Relaxed surfaces of NbRhO4 (Pbcn)

Miller indices refer to the conventional cell with roughly a = 4.7 Å, b = 11.4 Å, c = 5.0 Å. A slab's termination, or an adsorbate's site, needn't be the most stable one. Unless it was free, the lattice is the bulk crystal's, which may come from another functional.

A (111) slab (16 Nb, 64 O and 16 Rh atoms), relaxed in r2SCAN:
96
Lattice="6.7289 0 0 3.0106 12.1243 0 0 0 27.4567" pbc="T T F"
O 3.722 4.268 7.47
O 6.573 7.397 7.684
O 8.507 11.531 7.677
O 1.56 2.647 7.991
O 3.862 7.07 8.006
Rh 5.171 8.551 8.249
Rh 3.529 2.513 8.263
O 6.451 10.084 8.36
O 5.534 2.334 8.483
O 3.759 10.066 8.627
O 1.536 5.232 8.752
Nb 3.64 5.506 8.839
Nb 8.5 10.022 8.784
Nb 7.023 3.613 8.868
O 3.407 0.614 9.056
O 5.665 5.125 9.114
Nb 5.185 11.318 9.325
Rh 5.444 0.5 9.381
Rh 7.017 6.655 9.384
O 8.36 8.15 9.524
O 0.689 0.423 9.732
O 3.52 3.36 10.018
O 5.594 8.045 10.086
O 8.375 10.869 10.436
O 7.421 3.255 10.68
O 3.481 6.177 10.813
O 5.581 10.638 10.999
O 5.337 1.534 11.16
O 7.49 6.01 11.375
Rh 2.141 7.564 11.398
Rh 0.593 1.428 11.504
O 3.492 9.05 11.661
O 2.583 1.3 11.815
Nb 3.946 2.706 11.77
Nb 5.489 8.654 11.93
O 5.341 4.177 12.092
O 7.478 8.927 12.08
Nb 7.325 4.497 12.408
O 3.472 11.765 12.42
O 2.552 4.078 12.501
Nb 8.864 10.365 12.498
Rh 3.945 5.546 12.64
Rh 5.462 11.628 12.73
O 5.317 7.032 12.857
O 7.448 11.576 13.014
O 7.216 2.468 13.238
O 2.59 6.924 13.282
O 5.381 9.781 13.578
O 4.358 2.344 13.878
O 7.15 5.2 14.175
O 2.523 9.657 14.219
O 2.292 0.548 14.443
O 4.423 5.092 14.6
Rh 4.277 0.496 14.727
Rh 5.795 6.578 14.817
O 6.267 0.359 15.037
Nb 0.876 1.759 14.959
Nb 2.414 7.627 15.049
O 7.188 8.046 14.955
O 2.261 3.197 15.377
O 4.399 7.947 15.365
Nb 4.25 3.471 15.526
O 7.157 10.824 15.642
Nb 5.794 9.418 15.687
O 6.247 3.074 15.796
Rh 9.147 10.696 15.953
Rh 7.599 4.56 16.058
O 2.25 6.115 16.082
O 4.402 10.59 16.296
O 4.158 1.486 16.457
O 6.259 5.947 16.644
O 2.319 8.869 16.776
O 1.365 1.255 17.021
O 4.146 4.079 17.371
O 6.219 8.764 17.438
O 9.051 11.701 17.725
O 1.38 3.975 17.932
Nb 4.555 0.807 18.131
Rh 2.722 5.47 18.073
Rh 4.295 11.625 18.075
O 4.075 7 18.342
O 6.333 11.51 18.4
Nb 6.099 6.618 18.618
Nb 2.716 8.511 18.589
Nb 1.239 2.103 18.673
O 8.204 6.892 18.705
O 5.98 2.058 18.829
O 4.205 9.79 18.974
O 3.289 2.04 19.097
Rh 4.569 3.573 19.208
Rh 6.21 9.612 19.194
O 5.877 5.054 19.451
O 8.18 9.477 19.466
O 1.233 0.594 19.78
O 3.166 4.727 19.772
O 6.017 7.856 19.986

A (101) slab (16 Nb, 64 O and 16 Rh atoms), relaxed in r2SCAN:
96
Lattice="6.7289 0 0 0 11.6535 0 0 0 29.27" pbc="T T F"
O 5.401 9.396 7.315
O 3.348 8.199 8.402
O 3.337 10.906 8.374
O 3.526 5.432 8.485
O 0.66 8.197 8.615
Rh 2.105 6.681 8.697
Rh 5.315 10.908 8.658
Nb 5.431 8.27 8.789
O 0.844 5.144 8.895
Nb 2.096 9.723 8.948
O 0.599 11 8.922
O 0.732 2.313 9.144
O 5.258 0.839 9.941
O 5.308 6.658 10.03
O 5.253 3.621 10.074
Nb 0.592 3.875 10.12
O 5.323 9.567 10.166
Rh 3.99 5.182 10.312
Rh 0.561 0.817 10.378
O 2.686 3.577 10.489
O 2.569 6.693 10.589
O 2.548 0.825 10.746
Nb 4.006 2.136 10.674
O 2.51 9.481 10.761
O 0.507 2.222 11.84
O 0.468 5.096 11.808
O 0.434 8.116 11.811
O 0.435 10.952 11.78
Rh 5.847 6.6 11.977
Rh 2.434 10.941 12.12
Nb 2.487 7.842 12.183
O 4.463 8.101 12.244
Nb 5.861 9.655 12.24
O 4.476 5.094 12.392
O 4.416 10.954 12.429
O 4.437 2.268 12.483
O 2.357 9.377 13.415
O 2.322 0.751 13.512
O 2.295 6.523 13.518
O 2.346 3.548 13.6
Nb 0.915 2.064 13.669
Rh 0.943 5.016 13.738
Rh 4.303 0.763 13.82
Nb 4.313 3.959 13.838
O 6.268 3.582 14.048
O 6.311 6.503 13.963
O 6.3 0.719 14.11
O 6.235 9.393 14.097
O 4.213 2.261 15.173
O 4.179 8.071 15.222
O 4.148 10.935 15.16
O 4.136 5.151 15.307
Nb 6.134 7.695 15.432
Rh 6.144 10.891 15.45
Rh 2.775 6.638 15.532
Nb 2.804 9.589 15.601
O 1.373 8.106 15.67
O 1.424 5.131 15.752
O 1.396 10.903 15.758
O 1.362 2.276 15.855
O 6.031 0.699 16.841
O 6.011 9.386 16.787
O 5.971 6.56 16.878
Nb 4.586 1.999 17.03
O 5.985 3.553 17.026
Nb 1.231 3.811 17.087
Rh 1.284 0.712 17.15
Rh 4.6 5.054 17.293
O 3.211 9.431 17.43
O 3.283 0.702 17.49
O 3.285 3.538 17.459
O 3.251 6.558 17.462
O 1.209 2.172 18.51
O 1.171 10.829 18.524
Nb 6.441 9.518 18.596
O 1.149 4.96 18.681
O 1.032 8.077 18.781
Rh 3.158 10.836 18.892
Rh 6.457 6.472 18.959
O 5.124 2.087 19.104
O 5.139 4.995 19.24
Nb 3.127 7.779 19.151
O 5.194 8.033 19.196
O 5.189 10.814 19.329
O 2.986 9.341 20.126
O 3.12 0.654 20.348
Nb 1.622 1.931 20.322
O 2.875 6.509 20.375
Nb 5.016 3.383 20.481
Rh 5.132 0.745 20.612
Rh 1.614 4.973 20.573
O 3.058 3.456 20.655
O 0.192 6.221 20.785
O 0.381 0.747 20.896
O 0.371 3.454 20.868
O 5.046 2.257 21.955

A (130) slab (16 Nb, 64 O and 16 Rh atoms), relaxed in r2SCAN:
96
Lattice="5.0021 0 0 0 17.836 0 0 0 26.1172" pbc="T T F"
O 2.876 5.752 7.515
O 4.627 14.67 7.515
O 2.195 2.956 7.659
O 0.306 11.874 7.659
Rh 1.348 4.743 8.047
Rh 1.153 13.661 8.047
O 2.761 0.381 8.068
O 4.742 9.299 8.068
O 0.475 6.529 8.401
O 2.026 15.447 8.401
Nb 3.544 2.236 8.65
Nb 3.959 11.154 8.65
O 4.576 3.821 8.702
O 2.927 12.739 8.702
Nb 1.066 8.319 8.888
Nb 1.435 17.237 8.888
O 0.256 1.035 9.01
O 2.245 9.953 9.01
Rh 3.779 5.721 9.196
Rh 3.724 14.639 9.196
O 2.924 7.48 9.662
O 4.579 16.398 9.662
O 2.051 4.831 9.88
O 0.45 13.749 9.88
O 2.782 2.173 10.375
O 4.721 11.091 10.375
O 0.419 8.374 10.648
O 2.082 17.292 10.648
Rh 1.118 1.222 10.951
Rh 1.383 10.14 10.951
O 4.688 5.847 11.133
O 2.816 14.765 11.133
O 0.322 3.027 11.371
O 2.179 11.945 11.371
Nb 3.623 7.513 11.508
Nb 3.88 16.431 11.508
Nb 1.199 4.704 11.63
Nb 1.302 13.622 11.63
O 4.458 0.443 11.752
O 3.045 9.361 11.752
O 2.062 6.591 12.14
O 0.439 15.509 12.14
Rh 3.64 2.233 12.182
Rh 3.863 11.151 12.182
O 2.819 4.056 12.59
O 4.684 12.974 12.59
O 1.947 1.373 12.782
O 0.555 10.291 12.782
O 4.448 7.545 13.335
O 3.056 16.463 13.335
O 0.318 4.862 13.528
O 2.183 13.78 13.528
Rh 1.139 6.685 13.936
Rh 1.362 15.603 13.936
O 4.563 2.327 13.978
O 2.94 11.245 13.978
O 1.957 8.475 14.365
O 0.544 17.393 14.365
Nb 3.7 4.214 14.487
Nb 3.803 13.132 14.487
Nb 1.122 1.405 14.609
Nb 1.379 10.323 14.609
O 2.823 5.891 14.746
O 4.68 14.809 14.746
O 2.187 3.071 14.984
O 0.315 11.989 14.984
Rh 3.619 7.696 15.166
Rh 3.884 16.614 15.166
O 2.92 0.544 15.469
O 4.583 9.462 15.469
O 0.281 6.745 15.743
O 2.22 15.663 15.743
O 4.552 4.087 16.238
O 2.951 13.005 16.238
O 0.423 1.438 16.455
O 2.078 10.356 16.455
Rh 1.278 3.197 16.921
Rh 1.223 12.115 16.921
O 2.757 7.883 17.108
O 4.746 16.801 17.108
Nb 3.567 0.599 17.229
Nb 3.936 9.517 17.229
O 2.075 5.097 17.415
O 0.426 14.015 17.415
Nb 1.043 6.682 17.468
Nb 1.458 15.6 17.468
O 2.976 2.389 17.716
O 4.527 11.307 17.716
O 0.26 8.537 18.049
O 2.241 17.455 18.049
Rh 3.849 4.175 18.07
Rh 3.654 13.093 18.07
O 4.696 5.962 18.458
O 2.807 14.88 18.458
O 0.375 3.167 18.602
O 2.126 12.085 18.602
